Relaxed structures from a DFT study of an O vacancy holding one H in amorphous In-Ga-Zn oxide (In:Ga:Zn = 1:3:6)

They can include metastable forms and reference structures, such as a clean host or a free molecule. Learned potentials proposed many of the starting structures, and made any amorphous part.

A periodic cell (Ga21HIn7O83Zn42, charge +1), relaxed in r2SCAN:
154
Lattice="12.4726 0 0 0 12.4726 0 0 0 12.4726" pbc="T T T"
O 10.368 8.118 0.017
O 4.053 8.765 0.035
Zn 1.819 2.161 0.108
Zn 6.227 4.103 0.131
O 5.497 11.42 0.145
O 11.82 5.666 0.24
O 2.582 5.915 0.206
O 5.882 6.076 0.213
Zn 9.51 11.82 0.292
O 7.987 0.611 0.394
Ga 2.334 9.135 0.454
Ga 8.675 9.058 0.533
Ga 9.994 6.356 0.551
O 3.388 0.848 0.751
Zn 12.117 8.748 0.832
O 11.684 10.703 0.775
O 10.925 2.584 1.008
O 4.518 3.576 0.999
O 7.649 3.642 1.521
Zn 6.725 12.139 1.495
Zn 11.963 0.798 1.634
In 8.95 2.032 1.572
Zn 3.025 4.669 1.553
O 8.463 7.483 1.612
O 1.424 3.357 1.68
Zn 6.526 7.209 1.707
Zn 2.28 11.849 1.698
Ga 4.323 2.031 1.872
In 11.901 4.346 1.891
O 9.036 10.278 1.915
O 1.502 8.93 2.065
O 10.201 0.2 2.162
O 9.914 5.39 2.183
O 5.852 1.209 2.388
Ga 10.848 10.517 2.405
O 11.132 8.597 2.598
O 1.004 0.377 2.737
O 5.266 8.244 2.745
Ga 8.195 4.79 2.83
O 6.549 10.949 2.94
O 0.484 6.057 2.994
Zn 9.466 7.372 3.213
Ga 5.097 9.948 3.324
O 3.457 10.885 3.287
O 3.644 5.137 3.367
O 3.409 1.96 3.539
O 6.824 5.868 3.457
In 1.19 2.27 3.583
Zn 8.084 10.039 3.618
O 8.351 1.642 3.699
Ga 12.246 7.612 3.658
O 11.741 3.38 3.776
Zn 4.876 6.67 3.822
Zn 2.37 9.084 3.766
Ga 6.531 1.796 3.988
Zn 2.095 6.035 4.092
O 11.094 11.029 4.115
Zn 3.777 0.133 4.334
In 9.735 0.13 4.301
H 5.888 3.283 4.366
Zn 4.097 3.588 4.439
O 8.638 4.275 4.582
O 10.786 6.796 4.599
O 8.196 8.375 4.613
O 3.203 7.579 4.691
Zn 11.707 5.059 4.875
O 0.705 8.613 4.924
Zn 9.935 2.944 5.092
O 5.574 0.757 5.225
O 5.527 9.927 5.222
O 8.338 11.299 5.249
Zn 12.059 10.111 5.474
O 1.27 2.153 5.614
In 7.217 5.376 5.663
O 0.934 5.649 5.703
O 5.763 6.938 5.774
Ga 6.669 8.54 5.759
Zn 6.54 11.643 5.756
O 10.433 1.217 5.886
Zn 9.706 7.735 5.876
O 3.572 4.177 6.157
O 3.17 12.11 6.172
Zn 1.342 0.411 6.423
O 10.905 4.095 6.425
Zn 3.934 7.23 6.509
O 10.539 9.311 6.503
Zn 1.037 7.465 6.627
Zn 4.137 10.491 6.676
Zn 12.309 2.847 6.8
O 0.283 11.279 6.843
Ga 2.007 4.731 6.93
Zn 8.924 10.436 6.87
O 8.7 6.459 6.975
Zn 4.572 0.763 7.087
O 7.557 9.06 7.303
Zn 11.109 0.083 7.38
O 6.593 4.409 7.369
Zn 4.832 3.724 7.507
O 4.235 8.841 7.514
Zn 9.826 5.035 7.641
O 2.565 6.405 7.617
O 5.631 11.625 7.57
O 0.054 1.268 7.875
O 0.297 8.537 8.029
O 1.039 3.848 8.217
O 4.317 2.069 8.345
Ga 11.089 9.41 8.301
O 10.039 11.196 8.31
Ga 8.181 7.676 8.395
Zn 1.117 10.62 8.448
O 9.782 8.286 9.068
Zn 6.298 5.095 9.235
Ga 4.107 8.76 9.322
O 10.193 4.767 9.429
Ga 5.875 11.572 9.402
In 1.129 1.847 9.52
O 4.38 4.461 9.488
Zn 2.884 5.777 9.504
O 7.041 6.866 9.505
Zn 12.164 4.644 9.627
O 2.433 9.614 9.575
O 1.204 12.142 9.801
Zn 0.917 8.247 9.906
O 7.392 12.454 9.9
Zn 9.156 11.692 10.025
Ga 4.313 2.691 10.103
O 5.48 9.835 10.065
O 11.901 9.853 10.076
O 0.964 6.106 10.155
O 4.015 7.18 10.166
O 4.293 12.279 10.185
O 12.198 2.964 10.589
Zn 2.757 11.249 10.615
O 7.087 4.022 10.673
Ga 8.931 4.297 10.718
O 2.647 2.368 10.823
Zn 10.272 8.966 10.794
Zn 7.512 1.596 11.086
O 10.543 0.155 11.169
O 9.262 2.58 11.301
O 5.53 1.954 11.353
Zn 7.183 6.836 11.417
In 12.409 11.538 11.421
Ga 11.047 1.978 11.613
O 9.046 10.307 11.558
O 8.848 5.818 11.749
Ga 4.653 0.417 11.89
Ga 5.536 9.716 11.941
Ga 0.942 6.275 12.019
O 0.982 8.178 11.958
Zn 4.206 6.803 12.058
O 0.282 0.979 12.327
O 6.948 8.643 12.373
O 2.016 10.914 12.425

A periodic cell (Ga21HIn7O83Zn42, charge +1), relaxed in HSE06:
154
Lattice="12.4726 0 0 0 12.4726 0 0 0 12.4726" pbc="T T T"
O 10.38 8.115 0.024
O 4.058 8.78 0.037
Zn 1.818 2.155 0.094
Zn 6.232 4.119 0.15
O 5.504 11.426 0.127
O 2.583 5.922 0.215
O 5.887 6.089 0.215
O 11.832 5.67 0.26
Zn 9.507 11.819 0.298
O 7.993 0.617 0.404
Ga 2.337 9.141 0.442
Ga 8.687 9.057 0.532
Ga 10.003 6.355 0.557
O 3.395 0.851 0.742
Zn 12.13 8.754 0.849
O 11.686 10.711 0.785
O 10.903 2.588 0.999
O 4.519 3.574 1.008
O 7.663 3.636 1.534
Zn 6.708 12.147 1.491
Zn 11.954 0.796 1.624
In 8.948 2.023 1.585
Zn 3.023 4.665 1.555
O 8.469 7.486 1.601
O 1.422 3.352 1.673
Zn 6.535 7.217 1.708
Zn 2.273 11.854 1.688
Ga 4.319 2.029 1.871
In 11.902 4.34 1.887
O 9.043 10.275 1.914
O 1.506 8.943 2.049
O 10.196 0.207 2.173
O 9.911 5.394 2.188
O 5.847 1.214 2.389
Ga 10.848 10.512 2.409
O 11.134 8.6 2.611
O 1 0.388 2.722
Ga 8.201 4.783 2.84
O 5.274 8.246 2.751
O 6.544 10.943 2.931
O 0.477 6.064 3.005
Zn 9.463 7.375 3.208
Ga 5.099 9.946 3.329
O 3.466 10.879 3.297
O 3.637 5.145 3.373
O 3.405 1.959 3.531
O 6.843 5.868 3.468
In 1.186 2.266 3.569
Zn 8.082 10.048 3.614
O 8.348 1.631 3.696
Ga 12.229 7.604 3.675
O 11.764 3.382 3.754
Zn 4.872 6.676 3.823
Zn 2.354 9.09 3.757
Ga 6.533 1.803 3.98
Zn 2.091 6.051 4.096
O 11.095 11.037 4.111
Zn 3.782 0.136 4.339
In 9.735 0.127 4.299
H 5.893 3.292 4.356
Zn 4.078 3.59 4.437
O 8.617 4.256 4.594
O 10.777 6.789 4.603
O 8.2 8.378 4.604
O 3.199 7.594 4.691
Zn 11.714 5.047 4.865
O 0.695 8.614 4.922
Zn 9.905 2.933 5.133
O 5.585 0.761 5.218
O 5.545 9.925 5.221
O 8.346 11.299 5.245
Zn 12.049 10.112 5.48
O 1.254 2.127 5.587
In 7.216 5.378 5.661
O 0.932 5.652 5.708
Ga 6.681 8.535 5.749
Zn 6.549 11.65 5.745
O 5.77 6.941 5.768
O 10.399 1.201 5.891
Zn 9.696 7.731 5.873
O 3.552 4.144 6.166
O 3.181 12.114 6.178
Zn 1.346 0.4 6.421
O 10.909 4.082 6.417
Zn 3.937 7.254 6.506
O 10.535 9.302 6.507
Zn 1.03 7.468 6.63
Zn 4.169 10.497 6.678
Zn 12.332 2.845 6.798
O 0.276 11.278 6.849
Ga 2.007 4.743 6.932
Zn 8.925 10.428 6.868
O 8.701 6.451 6.976
Zn 4.59 0.757 7.082
O 7.566 9.042 7.293
Zn 11.112 0.085 7.384
O 6.594 4.42 7.357
Zn 4.835 3.728 7.503
O 4.222 8.85 7.526
Zn 9.825 5.018 7.633
O 2.569 6.409 7.609
O 5.651 11.622 7.571
O 0.065 1.266 7.877
O 0.278 8.531 8.036
O 1.034 3.854 8.207
O 4.401 2.06 8.348
Ga 11.075 9.401 8.302
O 10.038 11.189 8.309
Ga 8.183 7.667 8.395
Zn 1.076 10.618 8.477
O 9.774 8.287 9.074
Zn 6.301 5.091 9.234
Ga 4.099 8.766 9.329
O 10.189 4.771 9.423
Ga 5.871 11.574 9.405
In 1.103 1.839 9.532
O 4.375 4.455 9.474
Zn 2.889 5.785 9.499
O 7.049 6.862 9.508
Zn 12.163 4.642 9.63
O 2.426 9.615 9.577
O 1.182 12.147 9.817
Zn 0.918 8.243 9.909
O 7.391 12.444 9.903
Zn 9.158 11.685 10.026
Ga 4.313 2.686 10.089
O 5.471 9.84 10.067
O 11.902 9.863 10.072
O 0.964 6.104 10.168
O 4.003 7.191 10.172
O 4.29 12.27 10.187
O 12.186 2.956 10.587
Zn 2.743 11.253 10.607
O 7.09 4.043 10.684
Ga 8.932 4.298 10.714
O 2.642 2.357 10.795
Zn 10.285 8.963 10.801
Zn 7.511 1.59 11.082
O 10.541 0.154 11.178
O 5.524 1.952 11.343
O 9.259 2.577 11.267
Zn 7.201 6.83 11.422
In 12.398 11.543 11.43
Ga 11.031 1.979 11.611
O 9.061 10.302 11.562
O 8.87 5.813 11.752
Ga 4.654 0.419 11.881
Ga 5.545 9.717 11.938
Ga 0.948 6.279 12.026
O 0.985 8.178 11.961
Zn 4.205 6.814 12.064
O 0.274 0.982 12.321
O 6.962 8.654 12.363
O 2.013 10.916 12.421

A periodic cell (Ga21In7O84Zn42), relaxed in r2SCAN:
154
Lattice="12.4726 0 0 0 12.4726 0 0 0 12.4726" pbc="T T T"
Zn 6.216 4.085 0.017
O 10.352 8.099 0.004
O 2.727 5.843 0.115
O 5.923 6.087 0.129
Zn 1.898 2.042 0.173
O 5.627 11.427 0.18
Ga 10.305 6.269 0.309
Zn 9.586 11.83 0.307
O 8.063 0.646 0.446
Ga 2.473 9.307 0.364
Ga 8.755 9.044 0.605
Zn 12.121 8.897 0.658
O 11.669 10.852 0.736
O 3.491 0.845 0.84
O 10.98 2.641 0.949
O 4.681 3.591 1.207
O 7.586 3.637 1.472
Zn 3.093 4.649 1.54
Zn 11.967 0.806 1.613
In 9.026 2.146 1.56
Zn 6.396 7.376 1.646
Zn 6.866 12.108 1.579
O 1.475 3.36 1.681
In 11.994 4.378 1.825
O 10.179 5.482 1.929
O 9.152 10.396 1.857
Zn 2.267 11.656 1.896
Ga 4.444 1.984 1.98
O 8.316 7.848 2.044
O 1.832 9.594 2.053
O 10.197 0.383 2.261
O 11.403 8.726 2.435
Ga 10.937 10.534 2.428
O 5.984 1.159 2.538
O 1.021 0.431 2.697
O 5.007 8.425 2.663
O 0.498 6.13 2.909
Ga 7.041 4.446 2.979
O 6.711 10.835 2.959
O 6.364 6.082 3.17
Zn 9.127 6.506 3.191
Zn 8.06 9.506 3.303
O 3.492 5.194 3.365
Ga 5.115 10.085 3.374
O 3.61 11.155 3.402
O 3.466 2.021 3.602
In 1.252 2.293 3.55
Ga 12.067 7.568 3.615
O 11.648 3.418 3.721
Zn 2.334 8.981 3.733
Zn 4.686 6.826 3.775
O 8.495 1.901 3.868
Ga 6.642 1.774 4.144
Zn 1.982 6.026 4.142
O 11.177 11.075 4.115
O 8.471 4.841 4.257
In 9.793 0.159 4.364
O 6.089 3.538 4.356
Zn 4.112 3.717 4.443
Zn 3.862 0.273 4.465
O 10.679 6.729 4.524
Zn 9.712 3.277 4.631
O 3.115 7.591 4.768
O 8.045 8.341 4.8
Zn 11.665 5.043 4.875
O 0.622 8.532 4.869
O 5.511 9.999 5.28
O 5.664 0.813 5.37
O 8.413 11.436 5.376
Zn 12.084 10.101 5.469
O 1.196 2.27 5.58
O 0.831 5.59 5.728
In 7.116 5.412 5.784
Zn 9.634 7.749 5.771
Zn 6.616 11.635 5.801
O 5.725 6.973 5.855
Ga 6.593 8.614 5.931
O 10.574 1.111 5.979
O 10.616 4.007 6.233
O 3.533 4.156 6.196
O 3.204 12.224 6.289
Zn 11.883 2.53 6.416
Zn 1.397 0.529 6.469
O 10.565 9.255 6.492
Zn 3.924 7.224 6.575
Zn 1.042 7.475 6.586
Zn 4.131 10.56 6.699
O 0.376 11.307 6.778
Ga 1.931 4.649 6.912
Zn 8.981 10.426 6.864
O 8.695 6.457 6.992
Zn 4.677 0.794 7.2
O 7.568 9.124 7.439
Zn 11.225 12.456 7.445
O 6.567 4.404 7.466
O 2.501 6.399 7.537
O 4.306 8.882 7.501
Zn 4.782 3.753 7.558
Zn 9.786 4.98 7.61
O 5.672 11.63 7.615
O 0.088 1.358 7.83
O 0.378 8.629 7.984
Ga 11.136 9.362 8.296
O 4.267 2.099 8.405
Ga 8.239 7.681 8.411
Zn 1.22 10.626 8.353
O 10.14 11.108 8.363
O 1.256 3.975 8.456
O 9.872 8.209 9.08
Zn 6.257 5.167 9.287
Ga 4.173 8.791 9.317
O 10.226 4.763 9.381
Zn 2.834 5.73 9.4
Ga 5.965 11.569 9.427
In 1.181 1.972 9.456
O 7.071 6.904 9.523
O 2.506 9.666 9.546
O 4.388 4.468 9.566
Zn 12.205 4.715 9.672
O 1.227 12.199 9.68
O 7.469 0 9.912
Zn 0.981 8.319 9.897
O 4.011 7.155 10.029
Zn 9.219 11.685 10.033
O 0.987 6.277 10.109
O 5.575 9.834 10.063
O 11.968 9.79 10.147
Ga 4.33 2.689 10.163
O 4.421 12.316 10.236
O 12.193 2.99 10.536
Zn 2.806 11.38 10.494
O 7.117 4.054 10.646
Ga 8.956 4.293 10.668
Zn 10.252 9.015 10.775
O 2.681 2.308 10.877
O 10.584 0.174 11.139
Zn 7.563 1.567 11.139
O 9.281 2.597 11.306
O 5.579 1.992 11.423
Zn 7.284 6.835 11.427
In 0.019 11.594 11.356
Ga 11.091 1.998 11.585
O 9.05 10.306 11.562
O 8.953 5.838 11.68
Zn 4.282 6.796 11.903
Ga 5.649 9.74 11.935
Ga 4.724 0.415 11.968
Ga 1.121 6.325 11.966
O 1.108 8.221 12.081
O 0.294 1.014 12.304
O 4.123 8.778 12.335
O 2.061 11.035 12.276
O 7.028 8.624 12.404
O 12.025 5.556 12.469

A periodic cell (Ga21HIn7O83Zn42, net moment 1 μB), relaxed in r2SCAN:
154
Lattice="12.4726 0 0 0 12.4726 0 0 0 12.4726" pbc="T T T"
Zn 6.212 4.025 0.005
O 12.021 5.52 0
O 2.721 5.786 0.02
Zn 1.93 1.977 0.147
O 10.355 8.082 0.061
O 5.661 11.396 0.131
O 5.915 6.068 0.168
Ga 10.313 6.245 0.303
Zn 9.626 11.826 0.341
Ga 2.471 9.266 0.353
O 8.085 0.621 0.472
Zn 12.144 8.86 0.739
Ga 8.765 9.053 0.651
O 3.527 0.808 0.822
O 11.689 10.815 0.75
O 10.947 2.623 0.939
O 4.64 3.56 1.132
Zn 3.021 4.575 1.434
Zn 12.008 0.851 1.643
In 9.006 2.134 1.6
O 1.435 3.298 1.643
O 7.501 3.592 1.55
Zn 6.463 7.383 1.569
Zn 6.87 12.043 1.562
In 11.979 4.352 1.83
Ga 4.481 1.966 1.942
O 10.149 5.447 1.918
O 9.167 10.393 1.916
Zn 2.238 11.588 1.888
O 1.809 9.518 2.048
O 8.304 7.855 2.098
O 10.253 0.344 2.268
O 6.003 1.109 2.501
O 11.373 8.734 2.501
Ga 10.965 10.568 2.455
O 1.089 0.437 2.701
O 5.159 8.232 2.737
Ga 7.172 4.884 2.787
O 0.45 6.137 2.9
O 6.67 10.722 2.888
Zn 9.26 6.58 3.205
O 3.302 5.116 3.253
Zn 8.123 9.571 3.421
Ga 5.133 9.943 3.407
O 3.597 10.992 3.436
In 1.368 2.308 3.547
O 3.571 2.042 3.601
O 11.607 3.41 3.711
Zn 4.571 6.675 3.664
Ga 12.099 7.591 3.659
Zn 2.343 9.031 3.785
O 8.532 1.862 3.851
Ga 6.658 1.761 4.093
O 5.816 5.219 4.062
Zn 1.921 6.022 4.148
O 11.271 11.102 4.138
O 8.438 4.918 4.237
Zn 3.92 0.215 4.384
In 9.841 0.152 4.381
Zn 4.27 3.831 4.356
Zn 9.661 3.355 4.534
H 6.113 3.138 4.584
O 10.717 6.737 4.57
O 3.144 7.55 4.721
O 8.047 8.262 4.817
Zn 11.664 5.012 4.888
O 0.67 8.53 4.914
O 8.454 11.273 5.239
O 5.725 0.68 5.291
O 5.53 9.951 5.299
Zn 12.132 10.109 5.51
O 1.171 2.306 5.562
O 0.82 5.558 5.746
In 7.086 5.491 5.834
Zn 9.657 7.744 5.822
Zn 6.685 11.567 5.789
Ga 6.661 8.639 5.999
O 10.547 1.008 6.068
O 3.571 4.076 6.126
O 10.559 3.963 6.195
O 5.797 7.068 6.238
O 3.235 12.285 6.221
Zn 11.823 2.474 6.359
Zn 1.442 0.56 6.466
O 10.607 9.251 6.513
Zn 3.924 7.273 6.554
Zn 1.064 7.435 6.642
Zn 4.119 10.611 6.665
O 0.454 11.303 6.811
Ga 1.97 4.58 6.862
Zn 9.054 10.465 6.86
O 8.717 6.467 7.031
Zn 4.766 0.811 7.101
Zn 4.806 3.738 7.524
O 6.62 4.337 7.453
O 2.536 6.34 7.49
O 3.998 8.967 7.507
O 7.645 9.188 7.482
Zn 11.311 12.421 7.519
Zn 9.75 4.927 7.591
O 5.701 11.607 7.585
O 0.129 1.377 7.806
O 0.392 8.613 8.014
Ga 11.148 9.339 8.333
O 4.358 2.059 8.372
Ga 8.248 7.695 8.438
Zn 1.27 10.583 8.376
O 10.17 11.093 8.39
O 1.338 3.97 8.467
O 9.885 8.195 9.122
Zn 6.261 5.168 9.236
Ga 4.089 8.789 9.315
O 10.224 4.723 9.358
Zn 2.812 5.68 9.363
Ga 5.957 11.53 9.4
In 1.2 1.966 9.455
O 4.401 4.443 9.525
O 7.058 6.913 9.524
Zn 12.203 4.685 9.64
O 2.456 9.661 9.68
O 1.212 12.197 9.7
Zn 0.95 8.3 9.937
O 7.47 12.405 9.916
O 3.963 7.141 10.013
O 5.54 9.793 10.037
Ga 4.371 2.661 10.123
O 0.948 6.26 10.08
Zn 9.225 11.639 10.055
O 11.956 9.773 10.178
O 4.426 12.295 10.216
O 12.196 2.968 10.528
Zn 2.795 11.411 10.532
Ga 8.95 4.271 10.646
O 7.104 4.119 10.659
Zn 10.261 8.986 10.825
O 2.726 2.265 10.855
Zn 7.596 1.486 11.145
O 10.583 0.155 11.151
O 9.266 2.569 11.266
O 5.625 1.966 11.396
Zn 7.289 6.77 11.415
In 0.013 11.572 11.374
Ga 11.082 1.981 11.579
O 9.065 10.294 11.614
O 8.976 5.819 11.662
Ga 4.759 0.395 11.943
Ga 1.102 6.289 11.933
Zn 4.281 6.766 11.872
Ga 5.656 9.702 11.905
O 1.093 8.181 12.101
O 0.295 0.996 12.313
O 2.069 11.013 12.315
O 7.045 8.596 12.405
O 4.15 8.739 12.4

A periodic cell (Ga21HIn7O83Zn42, net moment 1 μB), relaxed in HSE06:
154
Lattice="12.4726 0 0 0 12.4726 0 0 0 12.4726" pbc="T T T"
Zn 6.228 4.048 0.03
O 12.034 5.523 0.021
O 2.72 5.799 0.04
Zn 1.93 1.963 0.128
O 10.368 8.08 0.057
O 5.671 11.403 0.116
O 5.922 6.082 0.158
Ga 10.324 6.246 0.302
Ga 2.473 9.267 0.342
Zn 9.613 11.822 0.332
O 8.09 0.629 0.477
Ga 8.777 9.049 0.635
Zn 12.151 8.877 0.745
O 3.542 0.827 0.804
O 11.696 10.829 0.757
O 10.918 2.619 0.933
O 4.642 3.563 1.138
Zn 3.019 4.571 1.442
Zn 11.993 0.84 1.628
In 9.001 2.118 1.621
O 1.423 3.291 1.644
O 7.506 3.575 1.58
Zn 6.474 7.385 1.568
Zn 6.857 12.047 1.56
In 11.965 4.341 1.831
Ga 4.49 1.968 1.936
O 10.154 5.449 1.91
O 9.169 10.392 1.894
Zn 2.206 11.555 1.891
O 1.822 9.507 2.04
O 8.32 7.858 2.082
O 10.248 0.339 2.286
O 6.001 1.108 2.505
O 11.383 8.752 2.504
Ga 10.953 10.579 2.454
O 1.082 0.425 2.676
Ga 7.145 4.866 2.813
O 5.179 8.223 2.757
O 0.432 6.132 2.922
O 6.669 10.716 2.884
Zn 9.256 6.566 3.197
O 3.29 5.123 3.258
Zn 8.112 9.542 3.377
Ga 5.144 9.932 3.416
In 1.381 2.279 3.513
O 3.599 10.963 3.455
O 3.573 2.033 3.589
O 11.585 3.423 3.699
Zn 4.575 6.665 3.676
Ga 12.089 7.597 3.658
Zn 2.343 9.052 3.794
O 8.54 1.856 3.854
Ga 6.665 1.759 4.09
O 5.793 5.186 4.1
Zn 1.916 6.041 4.149
O 11.258 11.102 4.138
O 8.42 4.924 4.252
Zn 3.929 0.205 4.385
In 9.844 0.152 4.394
Zn 4.228 3.83 4.371
Zn 9.655 3.365 4.537
H 6.153 3.142 4.586
O 10.713 6.743 4.564
O 3.143 7.557 4.721
O 8.059 8.276 4.809
Zn 11.678 5.02 4.876
O 0.668 8.536 4.906
O 5.727 0.681 5.283
O 5.551 9.949 5.303
O 8.461 11.309 5.273
O 1.141 2.231 5.498
Zn 12.118 10.108 5.511
In 7.074 5.492 5.839
O 0.824 5.571 5.757
Zn 9.652 7.737 5.819
Zn 6.688 11.578 5.793
Ga 6.682 8.637 5.989
O 10.538 1.008 6.073
O 3.537 4.047 6.147
O 10.576 3.965 6.186
O 5.805 7.077 6.222
O 3.242 12.276 6.22
Zn 11.83 2.458 6.335
Zn 1.435 0.53 6.444
Zn 3.931 7.304 6.55
O 10.605 9.241 6.516
Zn 1.06 7.448 6.641
Zn 4.151 10.61 6.666
O 0.443 11.29 6.82
Ga 1.972 4.624 6.889
Zn 9.058 10.457 6.864
O 8.715 6.46 7.029
Zn 4.763 0.799 7.097
O 6.615 4.344 7.446
Zn 4.803 3.738 7.525
O 2.547 6.36 7.499
O 3.982 8.978 7.521
O 7.655 9.172 7.476
Zn 11.313 12.429 7.518
Zn 9.753 4.915 7.578
O 5.71 11.607 7.593
O 0.15 1.375 7.797
O 0.379 8.608 8.024
Ga 11.14 9.334 8.329
O 4.432 2.054 8.378
Ga 8.254 7.684 8.435
Zn 1.23 10.587 8.411
O 10.179 11.088 8.39
O 1.308 3.974 8.456
O 9.884 8.196 9.121
Zn 6.269 5.155 9.239
O 10.221 4.732 9.348
Ga 4.085 8.802 9.324
Zn 2.828 5.707 9.377
Ga 5.952 11.539 9.406
In 1.175 1.975 9.451
O 4.395 4.441 9.517
O 7.071 6.903 9.52
Zn 12.2 4.685 9.636
O 2.452 9.664 9.689
O 1.192 12.203 9.716
Zn 0.95 8.3 9.942
O 7.469 12.402 9.917
O 3.968 7.161 10.03
O 5.535 9.803 10.04
Zn 9.226 11.638 10.048
Ga 4.367 2.66 10.115
O 0.957 6.258 10.097
O 11.963 9.783 10.177
O 4.419 12.287 10.223
O 12.183 2.964 10.525
Zn 2.778 11.419 10.534
Ga 8.958 4.275 10.639
O 7.115 4.132 10.673
O 2.713 2.266 10.824
Zn 10.277 8.982 10.822
Zn 7.597 1.492 11.137
O 10.579 0.155 11.155
O 9.269 2.568 11.225
O 5.62 1.968 11.382
Zn 7.303 6.764 11.41
In 0.001 11.581 11.378
Ga 11.067 1.983 11.576
O 9.078 10.287 11.601
O 8.998 5.819 11.656
Ga 4.769 0.4 11.935
Ga 1.106 6.293 11.944
Zn 4.278 6.78 11.891
Ga 5.665 9.705 11.904
O 1.095 8.181 12.108
O 0.283 1.001 12.306
O 2.063 11.011 12.318
O 7.057 8.604 12.395
O 4.158 8.756 12.413

A periodic cell (Ga21HIn7O83Zn42, charge -1), relaxed in r2SCAN:
154
Lattice="12.4726 0 0 0 12.4726 0 0 0 12.4726" pbc="T T T"
Zn 1.899 2.099 0.043
O 10.361 8.087 0.001
O 7.044 8.654 0.024
O 11.941 5.697 0.119
O 2.716 5.869 0.138
O 5.898 6.092 0.078
O 5.67 11.489 0.125
Ga 2.483 9.327 0.328
Zn 9.573 11.893 0.339
O 8.124 0.787 0.518
Ga 10.023 6.296 0.56
Zn 12.116 8.795 0.643
O 3.467 0.961 0.746
Ga 8.786 8.966 0.71
O 11.742 10.736 0.654
O 11.065 2.527 1.008
O 7.528 3.818 1.286
O 4.816 3.713 1.425
In 9.043 2.479 1.47
Zn 6.901 12.166 1.532
Zn 12.06 0.815 1.583
O 1.581 3.358 1.574
Zn 3.089 4.711 1.596
Zn 6.523 7.227 1.691
O 8.553 7.292 1.715
In 12.086 4.375 1.782
O 10.088 5.057 1.924
Zn 2.308 11.635 1.889
Ga 4.367 2.01 1.967
O 1.906 9.584 2.045
O 9.184 10.215 1.988
O 10.369 0.072 2.147
Ga 11.01 10.599 2.383
O 5.814 1.024 2.47
O 11.502 8.772 2.451
O 1.094 0.428 2.671
Ga 6.359 4.107 2.698
O 5.178 8.349 2.7
O 0.542 6.178 2.851
O 6.721 10.861 2.872
O 6.39 5.863 3.204
Zn 8.938 5.996 3.217
Ga 5.155 10.065 3.302
O 3.7 11.203 3.317
In 1.304 2.296 3.537
O 3.484 5.169 3.453
O 3.486 2.107 3.635
Ga 12.007 7.518 3.6
Zn 8.198 9.905 3.623
O 8.575 1.824 3.666
O 11.966 3.438 3.67
Zn 2.242 8.886 3.709
Zn 4.737 6.805 3.819
Ga 6.626 2.012 3.861
O 11.208 11.046 4.146
In 9.853 0.16 4.239
Zn 1.941 6.014 4.166
Zn 4.017 0.309 4.37
O 10.623 6.622 4.435
Zn 4.092 3.748 4.638
O 8.478 4.656 4.576
O 8.015 8.35 4.689
Zn 11.598 4.945 4.845
O 3.105 7.581 4.752
O 0.578 8.459 4.887
Zn 9.466 3.034 5.027
O 5.556 10.088 5.228
O 8.442 11.328 5.202
O 5.794 0.991 5.253
H 5.513 4.288 5.287
Zn 12.058 10.029 5.483
O 1.128 2.064 5.556
In 6.988 5.431 5.743
O 0.785 5.574 5.734
Zn 9.588 7.69 5.655
Zn 6.659 11.781 5.68
O 5.67 7.08 5.817
O 10.385 1.223 5.92
Ga 6.602 8.666 5.857
O 3.291 12.295 6.222
O 10.666 3.974 6.293
Zn 1.394 0.401 6.419
Zn 11.941 2.534 6.449
O 3.33 3.791 6.401
O 10.519 9.188 6.479
Zn 3.876 7.329 6.577
Zn 0.97 7.42 6.603
Zn 4.222 10.644 6.675
Zn 8.96 10.405 6.813
O 0.334 11.257 6.796
Ga 1.853 4.648 6.968
O 8.656 6.534 6.985
Zn 4.727 0.909 7.073
Zn 11.12 0 7.383
O 7.533 9.162 7.388
Zn 4.87 3.837 7.519
Zn 9.699 5.026 7.54
O 2.514 6.366 7.535
O 4.231 8.973 7.508
O 6.621 4.557 7.566
O 5.756 11.72 7.554
O 12.447 1.287 7.841
O 0.33 8.562 8.007
Ga 11.087 9.336 8.287
O 10.068 11.12 8.311
O 4.828 2.122 8.428
O 0.993 3.914 8.371
Ga 8.191 7.726 8.393
Zn 1.146 10.619 8.409
O 9.793 8.278 9.12
O 10.199 4.751 9.306
Zn 6.233 5.269 9.326
Ga 4.164 8.876 9.329
In 1.053 1.966 9.445
Zn 2.859 5.799 9.438
Ga 5.966 11.679 9.385
O 4.352 4.512 9.575
Zn 12.139 4.738 9.643
O 7.014 7.027 9.554
O 2.475 9.701 9.582
O 1.215 12.21 9.681
Zn 0.964 8.307 9.912
O 7.474 0.061 9.961
O 4.009 7.236 10.039
Ga 4.365 2.701 10.091
O 0.994 6.238 10.134
O 11.935 9.816 10.092
O 5.573 9.927 10.054
Zn 9.204 11.682 10.053
O 4.421 12.407 10.214
O 7.162 4.029 10.53
Zn 2.817 11.444 10.493
O 12.191 3.054 10.62
Ga 8.985 4.343 10.639
O 2.677 2.321 10.718
Zn 10.223 9.055 10.821
O 10.578 0.2 11.119
Zn 7.582 1.639 11.165
In 0.01 11.576 11.349
O 9.312 2.692 11.421
Zn 7.305 6.909 11.446
O 5.564 2.103 11.477
Ga 11.102 1.988 11.61
O 8.95 5.882 11.629
O 9.048 10.364 11.647
Zn 4.261 6.859 11.923
Ga 5.7 9.781 11.934
Ga 4.755 0.477 11.956
Ga 1.071 6.313 12.005
O 1.141 8.227 12.038
O 0.332 1.004 12.236
Zn 6.247 4.127 12.301
O 2.112 11.068 12.281
O 4.164 8.83 12.352
